Relaxed crystal structures

Ba4AgHgGeSb (P4/mmm), relaxed in r2SCAN:
{"group": "P4/mmm", "cell": {"a": 5.838, "c": 8.283}, "sites": [["Ba", "4i", 0, 0.5, 0.249], ["Ag", "1a", 0, 0, 0], ["Sb", "1c", 0.5, 0.5, 0], ["Hg", "1d", 0.5, 0.5, 0.5], ["Ge", "1b", 0, 0, 0.5]]}

K3AgHgSb2 (Pc), relaxed in r2SCAN:
{"group": "Pn", "cell": {"a": 10.654, "b": 6.205, "c": 8.389, "beta": 90.64}, "sites": [["Ag", "2a", 0, 0.7433, 0], ["Hg", "2a", 0.0028, 0.2345, -0.0049], ["Sb", "2a", -0.0141, -0.008, 0.2614], ["Sb", "2a", 0.0138, 0.4963, 0.7373], ["K", "2a", 0.6483, 1.0028, 0.143], ["K", "2a", 0.3302, 0.512, 0.8808], ["K", "2a", 0.69, 0.5115, 0.8301]]}

AgHg2InS4 (I-42m), relaxed in r2SCAN:
{"group": "I-42m", "cell": {"a": 5.91, "c": 11.592}, "sites": [["Ag", "2a", 0, 0, 0], ["In", "2b", 0, 0, 0.5], ["Hg", "4d", 0, 0.5, 0.25], ["S", "8i", 0.255, 0.255, 0.1212]]}

TlAgMgHgS4 (I-4), relaxed in r2SCAN:
{"group": "I-4", "cell": {"a": 5.866, "c": 11.612}, "sites": [["Ag", "2a", 0, 0, 0], ["Tl", "2b", 0, 0, 0.5], ["Hg", "2c", 0, 0.5, 0.25], ["Mg", "2d", 0, 0.5, 0.75], ["S", "8g", 0.2581, 0.241, 0.1279]]}

LiTl3Ag2Mg2Hg2S10 (C222), relaxed in r2SCAN:
{"group": "C222", "cell": {"a": 28.971, "b": 5.837, "c": 5.849}, "sites": [["Li", "2a", 0, 0, 0], ["Tl", "2c", 0.5, 0, 0.5], ["Ag", "4e", 0.6011, 0, 0], ["Tl", "4f", 0.0992, 0, 0.5], ["Mg", "4e", 0.2, 0, 0], ["Hg", "4f", 0.7017, 0, 0.5], ["S", "8l", 0.0488, 0.246, 0.2381], ["S", "8l", 0.1516, 0.2423, 0.7561], ["S", "4k", 0.25, 0.25, 0.2282]]}

NaTl3Ag2Mg2Hg2S10 (C222), relaxed in r2SCAN:
{"group": "C222", "cell": {"a": 29.047, "b": 5.859, "c": 5.99}, "sites": [["Na", "2a", 0, 0, 0], ["Tl", "2c", 0.5, 0, 0.5], ["Ag", "4e", 0.6052, 0, 0], ["Tl", "4f", 0.1026, 0, 0.5], ["Mg", "4e", 0.2017, 0, 0], ["Hg", "4f", 0.7021, 0, 0.5], ["S", "8l", 0.054, 0.2628, 0.2551], ["S", "8l", 0.154, 0.24, 0.757], ["S", "4k", 0.25, 0.25, 0.2308]]}

Na2Tl5Ag3Mg2Hg2S14 (C222), relaxed in r2SCAN:
{"group": "C222", "cell": {"a": 40.676, "b": 5.846, "c": 6.08}, "sites": [["Ag", "2a", 0, 0, 0], ["Tl", "2c", 0.5, 0, 0.5], ["Na", "4e", 0.5746, 0, 0], ["Tl", "4f", 0.0724, 0, 0.5], ["Ag", "4e", 0.1476, 0, 0], ["Tl", "4f", 0.6458, 0, 0.5], ["Mg", "4e", 0.7158, 0, 0], ["Hg", "4f", 0.2162, 0, 0.5], ["S", "8l", 0.0354, 0.2439, 0.2536], ["S", "8l", 0.1115, 0.2342, 0.7417], ["S", "8l", 0.1821, 0.26, 0.2435], ["S", "4k", 0.25, 0.25, 0.769]]}

TlAgMgHgS4 (I-4), relaxed in r2SCANh:
{"group": "I-4", "cell": {"a": 5.841, "c": 11.637}, "sites": [["Ag", "2a", 0, 0, 0], ["Mg", "2b", 0, 0, 0.5], ["Hg", "2c", 0, 0.5, 0.25], ["Tl", "2d", 0, 0.5, 0.75], ["S", "8g", 0.2594, 0.2562, 0.121]]}

Na2Tl5Ag3Mg2Hg2S14 (P21), relaxed in r2SCAN:
{"group": "P2_1", "cell": {"a": 8.419, "b": 6.826, "c": 25.335, "beta": 94.9}, "sites": [["Ag", "2a", 0.2706, 0.5, 0.0461], ["Tl", "2a", 0.7795, 0.5019, 0.0507], ["Na", "2a", 0.5311, 0.0049, 0.0987], ["Tl", "2a", 0.0382, 0.0019, 0.0945], ["Na", "2a", 0.0557, 0.5054, 0.1956], ["Tl", "2a", 0.5585, 0.4992, 0.1963], ["Ag", "2a", 0.8204, -0.0019, 0.2436], ["Tl", "2a", 0.3202, 0.0008, 0.244], ["Ag", "2a", 0.338, 0.5076, 0.3392], ["Tl", "2a", 0.828, 0.4976, 0.341], ["Mg", "2a", 0.5931, -0.0051, 0.3842], ["Hg", "2a", 0.0862, 0.0031, 0.3852], ["Mg", "2a", 0.1191, 0.4971, 0.4773], ["Hg", "2a", 0.6223, 0.5008, 0.4796], ["S", "2a", 0.2655, 0.8735, 0.0439], ["S", "2a", 0.7782, 0.8756, 0.0487], ["S", "2a", 0.5327, 0.402, 0.0977], ["S", "2a", 0.0397, 0.3759, 0.0954], ["S", "2a", 0.0562, 0.9009, 0.193], ["S", "2a", 0.5577, 0.8732, 0.1991], ["S", "2a", 0.8126, 0.3706, 0.2462], ["S", "2a", 0.3278, 0.3747, 0.2448], ["S", "2a", 0.3347, 0.8811, 0.3403], ["S", "2a", 0.8229, 0.8739, 0.3392], ["S", "2a", 0.5919, 0.3572, 0.3852], ["S", "2a", 0.0979, 0.38, 0.3849], ["S", "2a", 0.1094, 0.8595, 0.4797], ["S", "2a", 0.6261, 0.8792, 0.4768]]}

Na2Tl5Ag3Mg2Hg2S14 (C2/m), relaxed in r2SCAN:
{"group": "C2/m", "cell": {"a": 47.211, "b": 3.862, "c": 6.814, "beta": 109.31}, "sites": [["Ag", "2a", 0, 0, 0], ["Na", "4i", 0.573, 0, 0.0078], ["Ag", "4i", 0.1444, 0, 0.0137], ["Mg", "4i", 0.716, 0, 0.0144], ["Tl", "2d", 0, 0.5, 0.5], ["Tl", "4i", 0.0724, 0, 0.5088], ["Tl", "4i", 0.6461, 0, 0.5123], ["Hg", "4i", 0.2166, 0, 0.5126], ["S", "4i", 0.0321, 0, 0.7547], ["S", "4i", 0.1785, 0, 0.7958], ["S", "4i", 0.3153, 0, 0.7164], ["S", "4i", 0.4626, 0, 0.7335], ["S", "4i", 0.6083, 0, 0.7425], ["S", "4i", 0.7488, 0, 0.7793], ["S", "4i", 0.8854, 0, 0.7374]]}

Na2Tl5Ag3Mg2Hg2S14 (C222), relaxed in r2SCAN:
{"group": "C222", "cell": {"a": 40.692, "b": 5.959, "c": 5.967}, "sites": [["Ag", "2a", 0, 0, 0], ["Tl", "2c", 0.5, 0, 0.5], ["Na", "4f", 0.074, 0, 0.5], ["Tl", "4e", 0.5727, 0, 0], ["Ag", "4f", 0.6459, 0, 0.5], ["Tl", "4e", 0.1467, 0, 0], ["Mg", "4e", 0.7154, 0, 0], ["Hg", "4f", 0.2167, 0, 0.5], ["S", "8l", 0.0354, 0.2547, 0.2441], ["S", "8l", 0.1111, 0.259, 0.7596], ["S", "8l", 0.1819, 0.2574, 0.2474], ["S", "4k", 0.25, 0.25, 0.7684]]}
